Relaxed structures: R-3 CaSnO3(0001) on P3221 SiO2(10-10)

2 cells of CaSnO3(0001) on 2 of SiO2(10-10), with [1-210] along [0001]; the film is strained by +2.3% and −2.2% in the plane and +0.1% along its normal. The learned potential PET-MAD placed the film on the substrate, for up to three pairs of terminations. DFT then relaxed up to 6 Å on each side of the interface, with the rest of the substrate held and the rest of the film rigid, and the same atoms of each slab alone.

The interface (16 Ca, 108 O, 30 Si and 16 Sn atoms), relaxed in r2SCAN+rVV10:
170
Lattice="0 5.3827 0 -9.748 0 0 0 0 53.76" pbc="T T F"
O -8.764 3.945 6.864
O -3.89 3.945 6.864
O -6.995 0.761 7.102
O -2.122 0.761 7.102
Si -8.28 5.165 7.653
Si -3.406 5.165 7.653
Si -5.91 1.584 7.871
Si -1.036 1.584 7.871
O -9.342 1.032 7.96
O -4.468 1.032 7.96
O -6.19 2.802 8.815
O -1.316 2.802 8.815
O -7.778 4.863 9.218
O -2.904 4.863 9.218
Si -7.112 3.586 9.913
Si -2.238 3.586 9.913
O -8.122 2.469 10.488
O -3.248 2.469 10.488
O -6.176 4.16 11.099
O -1.302 4.16 11.099
O -5.216 1.18 11.622
O -0.342 1.18 11.622
Si -8.619 1.802 11.867
Si -3.745 1.802 11.867
Si -6.179 0 12.168
Si -1.305 0 12.168
O -7.656 0.604 12.394
O -2.782 0.604 12.394
O -8.641 2.984 12.962
O -3.767 2.984 12.962
O -5.636 4.779 13.56
O -0.762 4.779 13.56
Si -9.575 3.588 14.129
Si -4.701 3.588 14.129
O -5.636 2.398 14.697
O -0.762 2.398 14.697
O -8.641 4.193 15.295
O -3.767 4.193 15.295
O -7.656 1.19 15.863
O -2.782 1.19 15.863
Si -6.179 1.794 16.089
Si -1.305 1.794 16.089
Si -8.616 0 16.389
Si -3.742 0 16.389
O -5.219 0.604 16.615
O -0.345 0.604 16.615
O -6.204 2.984 17.183
O -1.33 2.984 17.183
O -8.073 4.779 17.781
O -3.199 4.779 17.781
Si -7.138 3.588 18.35
Si -2.264 3.588 18.35
O -8.073 2.398 18.918
O -3.199 2.398 18.918
O -6.204 4.193 19.516
O -1.33 4.193 19.516
O -5.219 1.19 20.084
O -0.345 1.19 20.084
Si -8.616 1.794 20.31
Si -3.742 1.794 20.31
Si -6.179 0 20.61
Si -1.305 0 20.61
O -7.656 0.604 20.836
O -2.782 0.604 20.836
O -8.641 2.984 21.404
O -3.767 2.984 21.404
O -5.639 4.754 21.996
O -0.717 4.841 22.004
Si -9.547 3.632 22.541
Si -4.684 3.596 22.615
O -0.777 2.452 23.011
O -5.619 2.517 23.398
O -8.588 4.131 23.724
O -3.715 4.269 23.71
O -2.793 1.262 24.019
O -7.56 1.034 24.346
Si -1.325 1.821 24.361
Si -6.182 1.791 24.734
Si -3.657 0.118 24.753
O -0.394 0.549 24.818
Si -8.622 5.316 24.825
O -5.153 0.594 25.178
O -1.308 2.894 25.578
O -6.497 2.754 26.022
O -2.826 5.022 26.081
O -3.735 2.533 26.261
O -8.426 4.585 26.272
Si -2.522 3.45 26.555
O -8.882 1.924 26.804
Si -7.891 3.126 26.874
Ca -0.77 0.498 27.202
Ca -4.811 1.636 27.824
O -1.902 3.643 28.075
O -7.572 3.354 28.492
O -6.57 0.65 28.733
O -2.742 0.891 28.772
O -4.765 3.72 28.791
O -9.688 0.702 29.183
Sn -8 1.673 29.69
Sn -3.121 4.47 29.655
Sn -6.287 4.462 29.962
Sn -1.418 1.646 30.183
O -2.829 2.857 30.918
O -9.492 2.502 30.992
O -6.673 2.735 30.954
O -4.599 5.123 31.016
O -7.659 0.158 31.104
O -1.807 5.315 31.124
Ca -4.757 1.828 31.887
Ca -9.544 4.546 31.892
Ca -7.916 1.811 32.838
Ca -3.058 4.491 32.862
O -9.73 0.757 33.748
O -6.035 0.912 33.737
O -3.161 1.197 33.736
O -4.856 3.449 33.748
O -1.161 3.604 33.737
O -8.035 3.889 33.736
Sn -1.455 1.833 34.711
Sn -6.329 4.524 34.711
Sn -4.671 1.839 35.094
Sn -9.546 4.53 35.094
O -4.965 0.068 36.069
O -1.271 0.222 36.057
O -2.966 2.475 36.071
O -0.091 2.759 36.069
O -6.145 2.913 36.057
O -7.84 5.166 36.071
Ca -7.955 1.853 37.006
Ca -3.081 4.545 37.006
Ca -1.421 1.819 37.888
Ca -6.295 4.51 37.888
O -3.231 0.757 38.836
O -9.284 0.912 38.825
O -6.411 1.197 38.824
O -8.105 3.449 38.836
O -4.41 3.604 38.825
O -1.537 3.889 38.824
Sn -4.705 1.833 39.799
Sn -9.579 4.524 39.799
Sn -7.921 1.839 40.182
Sn -3.047 4.53 40.182
O -4.52 0.222 41.145
O -9.394 2.913 41.145
O -8.215 0.068 41.158
O -6.215 2.475 41.159
O -3.341 2.759 41.158
O -1.341 5.166 41.159
Ca -1.456 1.853 42.094
Ca -6.33 4.545 42.094
Ca -4.654 1.829 42.971
Ca -9.528 4.521 42.971
O -6.474 0.807 43.92
O -2.781 0.919 43.918
O -9.608 1.202 43.931
O -1.6 3.498 43.92
O -7.655 3.61 43.918
O -4.734 3.893 43.931
Sn -7.926 1.866 44.995
Sn -3.052 4.558 44.995
Sn -1.396 1.871 45.208
Sn -6.27 4.562 45.208
O -1.649 0.135 46.231
O -7.719 0.205 46.224
O -9.495 2.533 46.237
O -6.523 2.826 46.231
O -2.845 2.896 46.224
O -4.621 5.224 46.237
Ca -4.659 1.914 46.896
Ca -9.534 4.605 46.896

The strained slab of R-3 CaSnO3(0001) alone (16 Ca, 48 O and 16 Sn atoms), relaxed in r2SCAN+rVV10:
80
Lattice="0 5.3827 0 -9.748 0 0 0 0 32" pbc="T T F"
Ca -4.719 1.752 6.6
Ca -9.593 4.444 6.6
O -6.55 0.766 7.209
O -2.845 0.834 7.204
O -9.632 1.145 7.202
O -7.719 3.526 7.204
O -1.675 3.458 7.209
O -4.758 3.837 7.202
Sn -7.984 1.799 8.237
Sn -3.109 4.49 8.237
Sn -1.456 1.804 8.443
Sn -6.33 4.495 8.443
O -1.721 0.061 9.521
O -7.786 0.166 9.518
O -9.524 2.479 9.504
O -6.595 2.753 9.521
O -2.912 2.858 9.518
O -4.65 5.17 9.504
Ca -4.729 1.842 10.483
Ca -9.603 4.533 10.483
Ca -7.926 1.814 11.358
Ca -3.052 4.505 11.358
O -9.735 0.763 12.3
O -6.04 0.918 12.289
O -3.166 1.203 12.287
O -4.861 3.455 12.3
O -1.166 3.61 12.289
O -8.04 3.895 12.287
Sn -1.46 1.838 13.263
Sn -6.334 4.53 13.263
Sn -4.676 1.845 13.646
Sn -9.55 4.536 13.646
O -4.97 0.074 14.621
O -1.276 0.228 14.608
O -2.97 2.481 14.622
O -0.096 2.765 14.621
O -6.15 2.919 14.608
O -7.844 5.172 14.622
Ca -7.959 1.859 15.558
Ca -3.085 4.551 15.558
Ca -1.426 1.824 16.44
Ca -6.3 4.516 16.44
O -3.236 0.763 17.388
O -9.289 0.918 17.377
O -6.415 1.203 17.376
O -8.11 3.455 17.388
O -4.415 3.61 17.377
O -1.541 3.895 17.376
Sn -4.709 1.838 18.351
Sn -9.583 4.53 18.351
Sn -7.925 1.845 18.734
Sn -3.051 4.536 18.734
O -8.219 0.074 19.709
O -4.525 0.228 19.697
O -6.22 2.481 19.71
O -3.345 2.765 19.709
O -9.399 2.919 19.697
O -1.345 5.172 19.71
Ca -1.461 1.859 20.646
Ca -6.335 4.551 20.646
Ca -4.659 1.835 21.523
Ca -9.533 4.527 21.523
O -6.478 0.813 22.472
O -2.786 0.925 22.47
O -9.613 1.207 22.483
O -1.604 3.504 22.472
O -7.66 3.616 22.47
O -4.739 3.899 22.483
Sn -7.93 1.872 23.547
Sn -3.056 4.563 23.547
Sn -1.401 1.877 23.76
Sn -6.275 4.568 23.76
O -1.653 0.141 24.783
O -7.724 0.211 24.776
O -9.5 2.539 24.789
O -6.527 2.832 24.783
O -2.85 2.902 24.776
O -4.626 5.23 24.789
Ca -4.664 1.92 25.448
Ca -9.538 4.611 25.448

The interface (16 Ca, 108 O, 30 Si and 16 Sn atoms), relaxed in r2SCAN+rVV10:
170
Lattice="0 5.3827 0 -9.748 0 0 0 0 56" pbc="T T F"
O -5.275 4.505 6.881
O -0.401 4.505 6.881
Si -4.905 3.753 8.133
Si -0.031 3.753 8.133
O -5.613 2.419 8.675
O -0.739 2.419 8.675
O -8.673 4.196 9.229
O -3.799 4.196 9.229
O -7.62 1.178 9.819
O -2.746 1.178 9.819
Si -6.153 1.794 10.064
Si -1.279 1.794 10.064
Si -8.588 5.38 10.34
Si -3.714 5.38 10.34
O -5.193 0.599 10.571
O -0.319 0.599 10.571
O -6.186 2.972 11.167
O -1.312 2.972 11.167
O -8.052 4.76 11.724
O -3.178 4.76 11.724
Si -7.129 3.579 12.327
Si -2.255 3.579 12.327
O -8.072 2.396 12.891
O -3.198 2.396 12.891
O -6.204 4.193 13.492
O -1.33 4.193 13.492
O -5.219 1.19 14.06
O -0.345 1.19 14.06
Si -8.616 1.794 14.286
Si -3.742 1.794 14.286
Si -6.179 0 14.586
Si -1.305 0 14.586
O -7.656 0.604 14.812
O -2.782 0.604 14.812
O -8.641 2.984 15.38
O -3.767 2.984 15.38
O -5.636 4.779 15.978
O -0.762 4.779 15.978
Si -9.575 3.588 16.547
Si -4.701 3.588 16.547
O -5.636 2.398 17.115
O -0.762 2.398 17.115
O -8.641 4.193 17.713
O -3.767 4.193 17.713
O -7.656 1.19 18.281
O -2.782 1.19 18.281
Si -6.179 1.794 18.507
Si -1.305 1.794 18.507
Si -8.616 0 18.807
Si -3.742 0 18.807
O -5.219 0.604 19.033
O -0.345 0.604 19.033
O -6.204 2.984 19.601
O -1.33 2.984 19.601
O -8.073 4.779 20.199
O -3.199 4.779 20.199
Si -7.138 3.588 20.768
Si -2.264 3.588 20.768
O -8.073 2.398 21.336
O -3.199 2.398 21.336
O -6.204 4.193 21.934
O -1.33 4.193 21.934
O -5.219 1.19 22.502
O -0.345 1.19 22.502
Si -8.616 1.794 22.728
Si -3.742 1.794 22.728
Si -6.2 0.011 23.006
Si -1.282 5.35 23.07
O -7.662 0.612 23.264
O -2.761 0.625 23.289
O -8.615 3.073 23.668
O -3.781 2.985 23.914
O -0.855 4.582 24.445
O -5.628 4.849 24.403
Si -9.48 3.493 24.96
Si -4.653 3.769 25.051
O -0.282 2.059 25.547
O -5.487 2.618 25.808
O -8.354 4.293 25.773
O -3.894 4.707 26.243
O -7.004 0.862 27.064
Si -3.58 0.595 27.159
O -2.09 1.04 27.185
Si -0.471 1.598 27.153
Si -6.184 2.232 27.238
Si -7.941 4.9 27.198
O -9.361 0.259 27.663
O -6.94 3.613 27.739
O -4.7 1.503 27.873
O -0.224 2.94 27.883
Ca -0.207 3.984 29.775
O -6.827 2.141 30.398
O -2.906 2.387 30.411
O -4.899 4.5 30.381
O -2.021 5.035 30.445
Ca -4.805 1.303 30.514
O -8.048 4.92 30.485
O -9.717 1.973 30.641
Sn -6.569 3.881 31.402
Sn -1.624 1.294 31.543
Sn -8.182 1.2 31.707
Sn -3.301 3.95 31.669
O -4.979 3.091 32.602
O -6.636 0.149 32.703
O -3.182 0.354 32.71
O -0.142 0.537 32.848
O -7.843 2.93 32.818
O -1.899 2.904 32.852
Ca -0.018 3.834 33.734
Ca -4.942 1.205 33.839
Ca -1.714 1.198 34.638
Ca -6.603 3.899 34.596
O -6.48 1.812 35.576
O -3.606 2.097 35.577
O -9.659 2.252 35.588
O -1.606 4.503 35.576
O -8.48 4.788 35.577
O -4.785 4.943 35.588
Sn -8.186 1.177 36.552
Sn -3.312 3.868 36.552
Sn -4.97 1.17 36.935
Sn -0.096 3.862 36.935
O -3.496 0.096 37.897
O -9.55 0.25 37.91
O -6.676 0.535 37.911
O -8.37 2.788 37.897
O -4.676 2.942 37.91
O -1.802 3.226 37.911
Ca -1.687 1.156 38.847
Ca -6.561 3.847 38.847
Ca -8.22 1.191 39.728
Ca -3.346 3.882 39.728
O -3.231 1.812 40.664
O -0.357 2.097 40.665
O -6.41 2.252 40.676
O -8.105 4.503 40.664
O -5.231 4.788 40.665
O -1.536 4.943 40.676
Sn -4.937 1.177 41.64
Sn -0.063 3.868 41.64
Sn -1.721 1.17 42.023
Sn -6.595 3.862 42.023
O -0.247 0.096 42.985
O -6.301 0.25 42.998
O -3.427 0.535 42.999
O -5.121 2.788 42.985
O -1.427 2.942 42.998
O -8.301 3.226 42.999
Ca -8.185 1.156 43.935
Ca -3.312 3.847 43.935
Ca -4.987 1.18 44.812
Ca -0.113 3.871 44.812
O -0.033 1.808 45.771
O -6.86 2.09 45.759
O -3.168 2.203 45.76
O -4.907 4.499 45.771
O -1.986 4.782 45.759
O -8.042 4.894 45.76
Sn -1.716 1.143 46.835
Sn -6.59 3.835 46.835
Sn -8.245 1.138 47.048
Sn -3.371 3.83 47.048
O -6.796 0.113 48.065
O -3.119 0.183 48.071
O -0.146 0.476 48.078
O -1.922 2.804 48.065
O -7.993 2.874 48.071
O -5.02 3.168 48.078
Ca -4.982 1.095 48.736
Ca -0.108 3.787 48.736
